Relaxed structures: I-42d CuInS2(103) on Pnma Cs2S(100)

2 cells of CuInS2(103) on 2 of Cs2S(100), with [010] along [010]; the film is strained by +4.8% and −2.6% in the plane and −0.2% along its normal. The learned potential PET-MAD placed the film on the substrate, for up to three pairs of terminations. DFT then relaxed up to 6 Å on each side of the interface, with the rest of the substrate held and the rest of the film rigid, and the same atoms of each slab alone.

The strained slab of I-42d CuInS2(103) alone (32 Cu, 32 In and 64 S atoms), relaxed in r2SCAN+rVV10:
128
Lattice="5.354 0 0 0 20.8297 0 0 0 38.4" pbc="T T F"
S 2.973 0.999 7.088
S 0.296 11.414 7.088
S 0.15 7.418 7.949
S 2.827 17.833 7.949
In 4.453 9.695 8.07
In 1.776 20.11 8.07
S 5.226 3.336 8.799
S 2.549 13.751 8.799
In 4.366 5.596 9.024
In 1.689 16.011 9.024
Cu 3.717 1.526 9.099
Cu 1.039 11.941 9.099
S 2.53 9.773 9.624
S 5.207 20.188 9.625
Cu 1.274 7.825 9.929
Cu 3.951 18.24 9.929
S 2.503 5.908 10.555
S 5.18 16.323 10.555
In 1.335 3.641 10.761
In 4.012 14.056 10.761
S 2.83 1.715 11.193
S 0.153 12.13 11.193
In 3.993 10.164 11.576
In 1.316 20.578 11.577
S 5.32 8.05 11.86
S 2.643 18.465 11.86
Cu 4.017 6.153 12.297
Cu 1.34 16.568 12.297
S 5.179 4.168 12.703
S 2.502 14.582 12.703
Cu 4.039 2.183 13.106
Cu 1.362 12.597 13.106
S 5.316 0.288 13.57
S 2.639 10.703 13.57
In 1.349 8.57 13.868
In 4.026 18.985 13.868
S 2.82 6.58 14.248
S 0.143 16.995 14.248
In 1.35 4.591 14.628
In 4.027 15.005 14.628
S 2.64 2.457 14.924
S 5.317 12.872 14.924
Cu 1.359 0.568 15.382
Cu 4.035 10.982 15.382
S 5.159 8.971 15.78
S 2.482 19.386 15.78
Cu 4.039 6.96 16.169
Cu 1.362 17.375 16.169
S 5.316 5.066 16.633
S 2.639 15.481 16.633
In 4.026 2.933 16.931
In 1.349 13.347 16.931
S 0.143 0.943 17.31
S 2.82 11.358 17.31
In 1.35 9.368 17.691
In 4.027 19.783 17.691
S 2.64 7.235 17.987
S 5.317 17.65 17.987
Cu 1.359 5.345 18.444
Cu 4.035 15.76 18.444
S 2.482 3.334 18.843
S 5.159 13.749 18.843
Cu 1.362 1.323 19.231
Cu 4.039 11.738 19.231
S 5.316 9.844 19.695
S 2.639 20.258 19.695
In 4.026 7.71 19.993
In 1.349 18.125 19.993
S 0.143 5.721 20.372
S 2.82 16.136 20.372
In 4.027 3.731 20.753
In 1.35 14.146 20.753
S 5.317 1.598 21.049
S 2.64 12.013 21.049
Cu 1.359 10.123 21.507
Cu 4.035 20.538 21.507
S 2.482 8.112 21.905
S 5.159 18.527 21.905
Cu 1.362 6.101 22.293
Cu 4.039 16.516 22.293
S 2.639 4.207 22.758
S 5.316 14.621 22.758
In 1.349 2.073 23.055
In 4.026 12.488 23.055
S 2.82 0.084 23.435
S 0.143 10.499 23.435
In 4.027 8.509 23.815
In 1.35 18.924 23.815
S 5.317 6.375 24.111
S 2.64 16.79 24.111
Cu 4.035 4.486 24.569
Cu 1.359 14.901 24.569
S 5.159 2.475 24.967
S 2.482 12.89 24.967
Cu 4.039 0.464 25.355
Cu 1.362 10.879 25.355
S 2.639 8.984 25.82
S 5.316 19.399 25.82
In 1.349 6.851 26.118
In 4.026 17.266 26.118
S 2.836 4.893 26.52
S 0.159 15.308 26.52
In 1.339 2.905 26.879
In 4.016 13.319 26.879
S 2.683 0.814 27.187
S 0.006 11.229 27.187
Cu 4.112 9.325 27.584
Cu 1.435 19.74 27.584
S 5.168 7.292 28.058
S 2.49 17.707 28.058
Cu 3.848 5.325 28.573
Cu 1.171 15.739 28.573
S 5.324 3.466 28.865
S 2.647 13.881 28.865
In 3.939 1.393 29.3
In 1.262 11.808 29.3
S 2.702 9.692 29.421
S 0.025 20.107 29.421
In 1.741 7.387 29.613
In 4.418 17.802 29.613
Cu 1.767 3.641 30.238
Cu 4.444 14.056 30.238
Cu 1.357 0.416 30.617
S 2.851 5.553 30.606
Cu 4.034 10.831 30.617
S 0.174 15.967 30.606
S 2.701 1.886 31.328
S 0.024 12.301 31.328

The interface (40 Cs, 32 Cu, 32 In and 84 S atoms), relaxed in r2SCAN+rVV10:
188
Lattice="5.354 0 0 0 20.8297 0 0 0 60.48" pbc="T T F"
Cs 1.345 7.256 7.035
Cs 1.345 17.671 7.035
Cs 1.335 1.041 7.371
Cs 1.335 11.456 7.371
S 4.008 9.224 8.441
S 4.008 19.639 8.441
S 1.339 4.094 8.691
S 1.339 14.509 8.691
Cs 4.019 5.867 9.575
Cs 4.019 16.282 9.575
Cs 4.017 1.847 10.386
Cs 4.017 12.262 10.386
Cs 1.342 8.659 10.931
Cs 1.342 19.074 10.931
Cs 1.342 4.43 12.113
Cs 1.342 14.845 12.113
S 1.339 1.16 12.838
S 1.339 11.575 12.838
S 4.016 6.367 12.97
S 4.016 16.782 12.97
Cs 4.016 9.656 13.766
Cs 4.016 20.071 13.766
Cs 4.016 3.384 14.802
Cs 4.016 13.799 14.802
Cs 1.339 7.031 15.241
Cs 1.339 17.445 15.241
Cs 1.339 0.759 16.277
Cs 1.339 11.173 16.277
S 1.339 4.048 17.073
S 1.339 14.463 17.073
S 4.016 9.255 17.205
S 4.016 19.67 17.205
Cs 4.016 5.966 18
Cs 4.016 16.381 18
Cs 4.016 1.823 19.037
Cs 4.016 12.238 19.037
Cs 1.339 8.592 19.476
Cs 1.339 19.006 19.476
Cs 1.339 4.449 20.512
Cs 1.339 14.864 20.512
S 1.339 1.16 21.307
S 1.339 11.575 21.307
S 4.016 6.367 21.439
S 4.016 16.782 21.439
Cs 4.049 9.643 22.158
Cs 3.998 20.073 22.161
Cs 4.077 13.88 23.433
Cs 3.951 3.651 23.526
Cs 1.526 7.04 24.037
Cs 1.197 17.315 23.957
Cs 1.233 0.792 24.838
Cs 1.488 11.049 24.808
S 4.196 9.211 25.476
S 3.853 19.584 25.49
S 1.44 14.296 25.707
S 1.209 4.057 25.836
Cs 4.173 12.671 27.425
Cu 4.574 19.792 27.436
Cs 3.833 2.735 27.603
Cs 5.068 6.783 27.594
Cs 2.426 16.928 27.711
S 2.704 9.016 29.16
S 0.102 19.337 29.295
Cu 1.304 10.427 29.852
S 5.345 15.825 29.904
S 2.674 5.42 30.015
Cu 1.698 7.415 30.401
Cu 4.371 17.74 30.46
S 2.785 1.367 30.851
S 5.248 11.617 30.895
In 1.696 3.527 31.102
In 1.212 20.269 31.229
In 3.789 9.616 31.31
In 4.72 14.097 31.459
S 5.229 7.563 31.721
S 2.537 18.112 31.698
Cu 3.781 5.718 32.003
Cu 1.073 16.284 31.95
S 5.06 3.769 32.526
S 2.359 14.2 32.452
Cu 1.133 12.219 32.818
Cu 3.842 1.76 32.869
S 5.225 20.759 33.324
S 2.502 10.311 33.359
In 1.222 8.191 33.715
In 3.912 18.65 33.684
S 2.705 6.187 34.03
S 0.013 16.633 34.032
In 3.836 14.669 34.445
In 1.204 4.246 34.484
S 2.491 2.111 34.731
S 5.168 12.526 34.731
Cu 1.209 0.222 35.188
Cu 3.886 10.636 35.188
S 5.01 8.625 35.587
S 2.333 19.04 35.587
Cu 3.89 6.614 35.975
Cu 1.213 17.029 35.975
S 5.167 4.72 36.439
S 2.49 15.135 36.439
In 3.877 2.587 36.737
In 1.2 13.002 36.737
S 5.348 0.597 37.116
S 2.671 11.012 37.116
In 1.201 9.023 37.497
In 3.878 19.437 37.497
S 2.491 6.889 37.793
S 5.168 17.304 37.793
Cu 1.209 4.999 38.251
Cu 3.886 15.414 38.251
S 2.333 2.988 38.649
S 5.01 13.403 38.649
Cu 1.213 0.977 39.037
Cu 3.89 11.392 39.037
S 5.167 9.498 39.501
S 2.49 19.913 39.501
In 3.877 7.365 39.799
In 1.2 17.779 39.799
S 5.348 5.375 40.178
S 2.671 15.79 40.178
In 3.878 3.385 40.559
In 1.201 13.8 40.559
S 5.168 1.252 40.855
S 2.491 11.667 40.855
Cu 1.209 9.777 41.313
Cu 3.886 20.192 41.313
S 2.333 7.766 41.711
S 5.01 18.181 41.711
Cu 1.213 5.755 42.1
Cu 3.89 16.17 42.1
S 2.49 3.861 42.564
S 5.167 14.275 42.564
In 1.2 1.728 42.862
In 3.877 12.142 42.862
S 5.348 10.153 43.241
S 2.671 20.568 43.241
In 3.878 8.163 43.622
In 1.201 18.578 43.622
S 5.168 6.03 43.918
S 2.491 16.445 43.918
Cu 3.886 4.14 44.375
Cu 1.209 14.555 44.375
S 5.01 2.129 44.774
S 2.333 12.544 44.774
Cu 3.89 0.118 45.162
Cu 1.213 10.533 45.162
S 2.49 8.639 45.626
S 5.167 19.053 45.626
In 1.2 6.505 45.924
In 3.877 16.92 45.924
S 2.671 4.516 46.303
S 5.348 14.931 46.303
In 1.201 2.526 46.684
In 3.878 12.941 46.684
S 2.491 0.393 46.98
S 5.168 10.807 46.98
Cu 3.886 8.918 47.438
Cu 1.209 19.333 47.438
S 5.01 6.907 47.836
S 2.333 17.322 47.836
Cu 3.875 4.925 48.264
Cu 1.198 15.34 48.264
S 5.16 3.024 48.688
S 2.483 13.439 48.688
In 3.844 0.914 48.969
In 1.167 11.329 48.969
S 2.684 9.371 49.35
S 0.007 19.785 49.35
In 1.178 7.444 49.778
In 3.855 17.859 49.778
S 2.343 5.181 49.992
S 5.02 15.596 49.992
Cu 1.08 3.271 50.607
Cu 3.757 13.686 50.607
S 2.359 1.313 50.911
S 5.036 11.728 50.911
Cu 3.63 9.766 51.405
Cu 0.953 20.181 51.405
In 4.21 5.533 51.517
In 1.534 15.948 51.517
S 5.076 7.787 51.728
S 2.399 18.202 51.728
In 4.281 1.435 52.482
In 1.604 11.85 52.482
S 5.34 3.696 52.598
S 2.663 14.111 52.598
S 2.801 10.116 53.437
S 0.124 20.53 53.437

The strained slab of I-42d CuInS2(103) alone (32 Cu, 32 In and 64 S atoms), relaxed in r2SCAN+rVV10:
128
Lattice="5.354 0 0 0 20.8297 0 0 0 38.4" pbc="T T F"
S 2.53 9.226 7.093
S 5.206 19.64 7.094
Cu 3.876 0.301 7.788
S 2.705 5.562 7.81
Cu 1.2 10.716 7.787
S 0.028 15.976 7.811
Cu 1.621 7.463 8.179
Cu 4.299 17.877 8.18
In 1.566 3.736 8.781
In 4.243 14.15 8.782
S 2.523 1.426 8.972
S 5.201 11.84 8.973
In 3.774 9.72 9.129
In 1.097 20.135 9.129
S 5.176 7.645 9.55
S 2.499 18.059 9.551
Cu 3.697 5.804 9.842
Cu 1.02 16.218 9.843
S 5.016 3.808 10.358
S 2.339 14.222 10.358
Cu 3.921 1.78 10.808
Cu 1.245 12.195 10.809
S 2.51 10.306 11.235
S 5.187 20.722 11.235
In 1.184 8.204 11.541
In 3.861 18.619 11.541
S 2.67 6.204 11.897
S 5.347 16.619 11.897
In 1.177 4.248 12.314
In 3.854 14.663 12.315
S 2.482 2.118 12.595
S 5.159 12.533 12.595
Cu 1.199 0.229 13.053
Cu 3.876 10.644 13.053
S 5 8.633 13.451
S 2.323 19.047 13.451
Cu 3.88 6.622 13.839
Cu 1.203 17.036 13.839
S 5.157 4.727 14.304
S 2.48 15.142 14.304
In 3.867 2.594 14.602
In 1.19 13.009 14.602
S 5.338 0.604 14.981
S 2.661 11.019 14.981
In 1.191 9.03 15.362
In 3.868 19.445 15.362
S 2.482 6.896 15.658
S 5.159 17.311 15.658
Cu 1.199 5.006 16.115
Cu 3.876 15.421 16.115
S 2.323 2.995 16.514
S 5 13.41 16.514
Cu 1.203 0.984 16.902
Cu 3.88 11.399 16.902
S 5.157 9.505 17.366
S 2.48 19.92 17.366
In 3.867 7.372 17.664
In 1.19 17.787 17.664
S 5.338 5.382 18.043
S 2.661 15.797 18.043
In 3.868 3.393 18.424
In 1.191 13.807 18.424
S 5.159 1.259 18.72
S 2.482 11.674 18.72
Cu 1.199 9.784 19.178
Cu 3.876 20.199 19.178
S 2.323 7.773 19.576
S 5 18.188 19.576
Cu 1.203 5.762 19.964
Cu 3.88 16.177 19.964
S 2.48 3.868 20.428
S 5.157 14.283 20.428
In 1.19 1.735 20.727
In 3.867 12.149 20.727
S 5.338 10.16 21.106
S 2.661 20.575 21.106
In 3.868 8.17 21.486
In 1.191 18.585 21.486
S 5.159 6.037 21.782
S 2.482 16.452 21.782
Cu 3.876 4.147 22.24
Cu 1.199 14.562 22.24
S 5 2.136 22.638
S 2.323 12.551 22.638
Cu 3.88 0.125 23.026
Cu 1.203 10.54 23.026
S 2.48 8.646 23.491
S 5.157 19.06 23.491
In 1.19 6.512 23.789
In 3.867 16.927 23.789
S 2.661 4.523 24.168
S 5.338 14.938 24.168
In 1.191 2.533 24.549
In 3.868 12.948 24.549
S 2.482 0.4 24.845
S 5.159 10.815 24.845
Cu 3.876 8.925 25.302
Cu 1.199 19.34 25.302
S 5 6.914 25.701
S 2.323 17.329 25.701
Cu 3.865 4.932 26.128
Cu 1.188 15.347 26.128
S 5.15 3.031 26.553
S 2.473 13.446 26.553
In 3.834 0.921 26.834
In 1.157 11.336 26.834
S 2.674 9.378 27.215
S 5.351 19.793 27.215
In 1.169 7.451 27.643
In 3.845 17.866 27.643
S 2.333 5.188 27.857
S 5.01 15.603 27.857
Cu 1.07 3.278 28.472
Cu 3.747 13.693 28.472
S 2.35 1.32 28.776
S 5.027 11.735 28.776
Cu 3.621 9.773 29.27
Cu 0.944 20.188 29.27
In 4.201 5.54 29.381
In 1.524 15.955 29.381
S 5.066 7.794 29.593
S 2.389 18.209 29.593
In 4.271 1.442 30.347
In 1.594 11.857 30.347
S 5.33 3.704 30.463
S 2.653 14.118 30.463
S 2.791 10.123 31.302
S 0.115 20.537 31.302

The interface (40 Cs, 32 Cu, 32 In and 84 S atoms), relaxed in r2SCAN+rVV10:
188
Lattice="5.354 0 0 0 20.8297 0 0 0 60.48" pbc="T T F"
Cs 4.019 3.322 6.825
Cs 4.019 13.737 6.825
Cs 1.341 0.136 7.692
Cs 1.341 10.551 7.692
S 1.337 3.793 8.7
S 1.337 14.208 8.7
S 4.013 9.387 9.176
S 4.013 19.802 9.176
Cs 4.021 6.098 9.621
Cs 4.021 16.513 9.621
Cs 4.018 1.869 10.816
Cs 4.018 12.284 10.816
Cs 1.34 8.602 11.342
Cs 1.34 19.017 11.342
Cs 1.344 4.422 12.195
Cs 1.344 14.837 12.195
S 1.339 1.16 13.078
S 1.339 11.575 13.078
S 4.016 6.367 13.21
S 4.016 16.782 13.21
Cs 4.016 9.656 14.005
Cs 4.016 20.071 14.005
Cs 4.016 3.384 15.041
Cs 4.016 13.799 15.041
Cs 1.339 7.031 15.48
Cs 1.339 17.445 15.48
Cs 1.339 0.759 16.517
Cs 1.339 11.173 16.517
S 1.339 4.048 17.312
S 1.339 14.463 17.312
S 4.016 9.255 17.444
S 4.016 19.67 17.444
Cs 4.016 5.966 18.24
Cs 4.016 16.381 18.24
Cs 4.016 1.823 19.276
Cs 4.016 12.238 19.276
Cs 1.339 8.592 19.715
Cs 1.339 19.006 19.715
Cs 1.339 4.449 20.751
Cs 1.339 14.864 20.751
S 1.339 1.16 21.547
S 1.339 11.575 21.547
S 4.016 6.367 21.679
S 4.016 16.782 21.679
Cs 3.986 9.601 22.588
Cs 4.034 20.238 22.759
Cs 4.041 13.597 23.193
Cs 3.936 3.278 23.559
Cs 1.369 17.642 23.811
Cs 1.271 7.091 24.122
S 1.41 14.524 25.114
Cs 1.259 11.23 25.209
S 1.208 4.103 25.54
S 3.827 9.056 26.019
S 4.162 19.456 26.079
Cs 4.102 15.931 26.205
Cs 1.478 0.974 26.687
Cs 3.836 5.655 27.146
Cs 1.5 18.123 27.948
Cs 0.879 9.094 28.415
S 4.05 16.212 29.545
S 1.202 5.907 29.598
S 3.892 12.191 30.213
S 1.294 1.672 30.319
In 2.835 14.437 30.441
In 4.701 20.62 30.405
In 0.389 3.879 30.478
S 3.69 8.224 31.164
S 0.933 18.623 31.177
Cu 2.439 6.209 31.465
Cu 4.922 16.836 31.508
In 2.948 10.51 31.692
S 3.674 4.205 31.901
S 0.919 14.584 31.959
Cu 2.392 2.186 32.266
Cu 4.973 12.643 32.253
S 3.741 0.376 32.801
S 0.847 10.736 32.894
In 5.159 8.397 33.149
In 2.369 19.155 33.053
S 1.3 6.507 33.505
S 3.858 17.095 33.512
In 5.072 4.571 33.916
In 2.391 15.151 33.893
S 1.067 2.491 34.17
S 3.682 12.973 34.17
Cu 5.093 0.607 34.612
Cu 2.429 11.043 34.59
S 3.578 9.04 35.007
S 0.883 19.463 35.058
Cu 2.428 7.067 35.425
Cu 5.105 17.482 35.425
S 3.705 5.172 35.889
S 1.028 15.587 35.889
In 2.416 3.039 36.187
In 5.093 13.454 36.187
S 3.886 1.049 36.566
S 1.209 11.464 36.566
In 5.094 9.475 36.947
In 2.417 19.89 36.947
S 1.03 7.341 37.243
S 3.707 17.756 37.243
Cu 5.102 5.452 37.7
Cu 2.425 15.867 37.7
S 0.871 3.441 38.099
S 3.548 13.855 38.099
Cu 5.105 1.43 38.487
Cu 2.428 11.844 38.487
S 3.705 9.95 38.951
S 1.028 20.365 38.951
In 2.416 7.817 39.249
In 5.093 18.232 39.249
S 3.886 5.827 39.628
S 1.209 16.242 39.628
In 2.417 3.838 40.009
In 5.094 14.253 40.009
S 3.707 1.704 40.305
S 1.03 12.119 40.305
Cu 5.102 10.229 40.763
Cu 2.425 20.644 40.763
S 0.871 8.218 41.161
S 3.548 18.633 41.161
Cu 5.105 6.207 41.549
Cu 2.428 16.622 41.549
S 1.028 4.313 42.014
S 3.705 14.728 42.014
In 5.093 2.18 42.312
In 2.416 12.595 42.312
S 1.209 0.19 42.691
S 3.886 10.605 42.691
In 2.417 8.616 43.071
In 5.094 19.03 43.071
S 3.707 6.482 43.368
S 1.03 16.897 43.368
Cu 2.425 4.592 43.825
Cu 5.102 15.007 43.825
S 3.548 2.581 44.223
S 0.871 12.996 44.223
Cu 2.428 0.57 44.612
Cu 5.105 10.985 44.612
S 1.028 9.091 45.076
S 3.705 19.506 45.076
In 5.093 6.957 45.374
In 2.416 17.372 45.374
S 1.209 4.968 45.753
S 3.886 15.383 45.753
In 5.094 2.979 46.134
In 2.417 13.393 46.134
S 1.03 0.845 46.43
S 3.707 11.26 46.43
Cu 2.425 9.37 46.887
Cu 5.102 19.785 46.887
S 3.548 7.359 47.286
S 0.871 17.774 47.286
Cu 2.428 5.348 47.674
Cu 5.105 15.763 47.674
S 3.705 3.454 48.138
S 1.028 13.868 48.138
In 2.416 1.32 48.436
In 5.093 11.735 48.436
S 1.226 9.777 48.838
S 3.903 20.192 48.838
In 5.082 7.789 49.197
In 2.405 18.204 49.197
S 1.073 5.698 49.505
S 3.749 16.113 49.505
Cu 5.179 3.794 49.902
Cu 2.502 14.209 49.902
S 0.88 1.761 50.376
S 3.557 12.176 50.376
Cu 2.237 10.209 50.892
Cu 4.915 20.624 50.892
S 3.714 8.35 51.184
S 1.037 18.765 51.184
In 2.328 6.277 51.619
In 5.005 16.692 51.619
S 3.768 4.161 51.739
S 1.091 14.576 51.739
In 2.807 1.857 51.931
In 0.13 12.271 51.931
Cu 0.156 8.525 52.556
Cu 2.833 18.94 52.556
S 3.918 0.022 52.925
Cu 5.1 5.301 52.936
S 1.241 10.437 52.925
Cu 2.423 15.715 52.936
S 1.09 6.77 53.647
S 3.767 17.185 53.647
